Relaxed structures from a DFT study of the aqueous cleavage of the Si-Cl bond of Si(SiH3)3-Cl (a cluster model of silicon after a halogen's etch) by F⁻; 6 further explicit waters

They can include metastable forms and fragments. Learned potentials proposed many of the starting structures.

The reactants' complex (1 Cl, 1 F, 21 H, 6 O and 4 Si atoms, charge -1, singlet), relaxed in B3LYP-D4 in a continuum of water:
33
pbc="F F F"
Si -2.132 -1.806 -0.552
Si -0.578 -0.913 -2.062
Si -1.086 1.219 -2.898
Si 1.696 -1.347 -1.689
Cl -1.045 -2.208 -3.77
F 0.579 -0.379 2.235
O 0.491 -2.992 2.086
O 2.848 0.891 2.122
O -0.046 0.686 -0.069
O -2.245 2.052 0.857
O 2.178 2.315 -0.118
O -1.512 0.858 3.343
H -2.092 -1.191 0.795
H -3.49 -1.604 -1.128
H -1.899 -3.269 -0.428
H 0.024 2.172 -2.641
H -2.319 1.741 -2.255
H -1.319 1.154 -4.365
H 2.498 -0.123 -1.945
H 1.933 -1.785 -0.29
H 2.175 -2.419 -2.602
H 0.847 -3.212 1.213
H 0.531 -2.001 2.127
H 2.935 1.432 2.921
H 1.99 0.395 2.232
H 0.701 1.321 -0.19
H 0.169 0.227 0.789
H -1.476 1.588 0.443
H -3.026 1.644 0.453
H 2.756 2.024 -0.839
H 2.519 1.851 0.688
H -0.727 0.374 2.99
H -1.876 1.304 2.549

The products' complex (1 Cl, 1 F, 21 H, 6 O and 4 Si atoms, charge -1, singlet), relaxed in B3LYP-D4 in a continuum of water:
33
pbc="F F F"
Si 1.022 -3.472 -1.855
Si -0.679 -2.003 -2.541
Si 0.081 -0.079 -3.656
Si -2.324 -1.611 -0.908
Cl 0.815 -0.465 -0.439
F -1.496 -2.859 -3.732
O 1.867 0.647 3.718
O 2.685 1.573 1.242
O -0.954 2.174 0.042
O -2.201 1.228 2.277
O 1.136 3.798 0.872
O -0.23 -0.69 2.591
H 2.375 -2.92 -2.118
H 0.91 -3.815 -0.414
H 0.903 -4.745 -2.626
H -0.471 1.165 -3.063
H -0.373 -0.134 -5.077
H 1.564 0.005 -3.669
H -3.603 -2.236 -1.357
H -1.966 -2.222 0.397
H -2.582 -0.164 -0.711
H 1.067 0.165 3.379
H 1.515 1.365 4.266
H 2.453 1.27 2.153
H 2.213 0.944 0.659
H -0.26 2.811 0.336
H -0.449 1.369 -0.201
H -1.807 1.616 1.452
H -3.046 0.846 1.994
H 1.749 3.037 1.047
H 0.975 4.197 1.74
H 0.093 -0.747 1.666
H -0.981 -0.051 2.534

An intermediate (1 Cl, 1 F, 21 H, 6 O and 4 Si atoms, charge -1, singlet), relaxed in B3LYP-D4 in a continuum of water:
33
pbc="F F F"
Si -2.322 -2.04 -1.223
Si -0.108 -1.374 -1.568
Si 0.342 0.097 -3.329
Si 1.601 -2.802 -0.858
Cl -0.263 -3.104 -3.517
F -0.003 -0.201 -0.245
O 2.051 0.631 3.148
O 2.147 1.488 0.52
O -1.613 2.083 0.241
O -2.198 1.322 2.803
O 0.582 3.734 0.556
O -0.285 -0.658 2.542
H -3.16 -1.758 -2.417
H -2.404 -3.493 -0.92
H -2.929 -1.309 -0.07
H 0.575 1.483 -2.825
H -0.798 0.157 -4.282
H 1.56 -0.315 -4.075
H 1.086 -4.174 -0.608
H 2.687 -2.883 -1.87
H 2.212 -2.316 0.414
H 1.212 0.119 3.009
H 2.717 -0.033 3.379
H 2.207 1.205 1.465
H 1.493 0.874 0.139
H -0.888 2.748 0.326
H -1.148 1.272 -0.034
H -2.064 1.647 1.875
H -3.111 1 2.828
H 0.798 4.271 -0.221
H 1.221 2.975 0.531
H -0.193 -0.645 1.572
H -1.002 -0.001 2.715

An intermediate (1 Cl, 1 F, 21 H, 6 O and 4 Si atoms, charge -1, singlet), relaxed in B3LYP-D4 in a continuum of water:
33
pbc="F F F"
Si 1.539 -1.896 -1.641
Si -0.455 -0.688 -1.483
Si -0.725 1.078 -2.992
Si -2.386 -1.852 -0.867
Cl -0.923 -2.086 -3.761
F 0.455 -0.905 2.014
O 0.684 1.014 3.841
O -1.545 2.245 0.797
O 0.624 3.181 2.121
O -0.085 0.253 0.028
O 2.117 2.087 -0.005
O -0.045 -3.531 1.807
H 2.253 -1.589 -2.907
H 2.458 -1.546 -0.518
H 1.289 -3.358 -1.566
H -0.588 2.392 -2.297
H -2.07 1.051 -3.621
H 0.309 1.032 -4.057
H -2.178 -3.322 -0.911
H -2.784 -1.502 0.529
H -3.53 -1.502 -1.748
H 1.524 0.894 4.308
H 0.631 0.259 3.205
H -1.757 2.831 0.054
H -0.818 2.706 1.3
H 1.256 2.904 1.42
H 0.682 2.456 2.79
H -0.714 1.013 0.287
H 0.17 -0.298 0.964
H 1.455 1.368 -0.068
H 2.939 1.644 0.254
H 0.07 -3.77 0.876
H 0.151 -2.566 1.848
